Relaxed structures: In0.4375Al0.5625As/In0.4375Ga0.5625As on In0.4375Ga0.5625As(001)

Each layer is strained to the substrate's lattice, and an alloy is one quasirandom cell.

Bulk In0.4375Al0.5625As, strained in its (001) plane (9 Al, 16 As and 7 In atoms), relaxed in r2SCAN+rVV10:
32
Lattice="8.2604 0 0 0 8.2604 0 0 0 11.6896" pbc="T T T"
Al 4.162 4.159 0.782
In 8.223 4.167 0.785
Al 4.164 8.226 0.791
In 8.226 8.223 0.786
As 2.17 4.24 2.194
As 2.161 8.152 2.219
As 6.081 4.13 2.306
As 6.096 8.259 2.33
In 2.115 2.079 3.68
Al 6.149 2.079 3.685
Al 2.112 6.181 3.674
Al 6.15 6.18 3.679
As 0 6.097 4.978
As 8.155 2.162 5.089
As 4.131 6.194 5.113
As 4.244 2.064 5.224
Al 4.158 4.161 6.528
Al 8.225 4.165 6.514
Al 4.162 8.228 6.528
In 8.223 8.227 6.521
As 2.07 4.132 7.831
As 2.171 0.002 7.921
As 6.181 4.243 7.945
As 6.08 8.154 8.036
In 2.128 2.089 9.471
In 6.139 2.088 9.47
In 2.125 6.174 9.471
Al 6.146 6.178 9.472
As 8.159 6.194 10.843
As 0.004 2.065 10.957
As 4.246 6.183 11.048
As 4.134 2.071 11.162

A superlattice of the two layers (14 Al, 48 As, 14 Ga and 20 In atoms), relaxed in r2SCAN:
96
Lattice="8.2604 0 0 0 8.2604 0 0 0 35.0562" pbc="T T T"
In 8.221 4.165 0.745
Al 4.161 4.157 0.764
Al 4.163 8.23 0.805
In 8.223 8.225 0.755
As 2.164 4.222 2.172
As 2.149 8.168 2.211
As 6.085 4.144 2.284
As 6.106 8.247 2.322
Al 2.108 6.177 3.649
In 2.11 2.081 3.685
Al 6.15 2.082 3.664
Al 6.152 6.179 3.677
As 0.004 6.096 4.97
As 8.146 2.163 5.084
As 4.125 6.193 5.1
As 4.249 2.064 5.215
Al 4.156 4.161 6.521
Al 8.224 4.165 6.508
Al 4.16 8.227 6.523
In 8.221 8.225 6.519
As 2.067 4.132 7.826
As 2.17 0.002 7.922
As 6.181 4.243 7.939
As 6.078 8.152 8.036
In 2.123 2.093 9.474
In 6.144 2.091 9.471
In 2.121 6.171 9.476
Al 6.149 6.173 9.474
As 8.155 6.188 10.859
As 0.003 2.07 10.974
As 4.248 6.173 11.046
As 4.134 2.08 11.16
Al 4.162 4.159 12.49
In 8.221 4.165 12.51
Al 4.162 8.226 12.458
In 8.222 8.222 12.493
As 2.179 4.246 13.918
As 2.182 8.143 13.896
As 6.068 0.003 14.013
As 6.07 4.124 14.035
In 2.14 2.058 15.37
Al 6.121 2.057 15.407
Al 2.141 6.201 15.39
Al 6.133 6.201 15.378
As 8.256 6.2 16.618
As 8.17 2.06 16.731
As 4.153 6.205 16.867
As 4.221 2.053 16.978
Ga 4.164 4.162 18.294
In 8.227 4.168 18.266
Ga 4.166 8.224 18.335
In 8.229 8.222 18.271
As 2.163 4.217 19.698
As 2.146 8.174 19.735
As 6.095 4.144 19.803
As 6.118 8.248 19.84
In 2.107 2.081 21.21
Ga 6.142 2.083 21.196
Ga 2.116 6.179 21.167
Ga 6.151 6.179 21.202
As 0.007 6.112 22.498
As 8.146 2.16 22.61
As 4.128 6.194 22.625
As 4.238 2.062 22.737
Ga 4.158 4.164 24.047
Ga 8.218 4.173 24.024
In 8.226 8.23 24.05
Ga 4.168 8.223 24.056
As 2.066 4.132 25.356
As 2.174 0.004 25.453
As 6.179 4.239 25.473
As 6.089 8.159 25.568
In 2.132 2.096 27.003
In 6.143 2.093 27.008
In 2.12 6.17 26.998
Ga 6.142 6.175 27.002
As 8.156 6.189 28.382
As 0.009 2.07 28.498
As 4.238 6.17 28.573
As 4.137 2.082 28.692
Ga 4.171 4.162 30.032
In 8.225 4.167 30.028
Ga 4.171 8.222 29.999
In 8.226 8.221 30.012
As 2.175 4.241 31.446
As 2.178 8.147 31.425
As 6.085 0.002 31.538
As 6.088 4.125 31.56
In 2.137 2.058 32.898
Ga 6.111 2.057 32.942
Ga 2.148 6.201 32.916
Ga 6.129 6.2 32.911
As 8.258 6.201 34.163
As 8.168 2.059 34.267
As 4.152 6.205 34.411
As 4.212 2.053 34.515
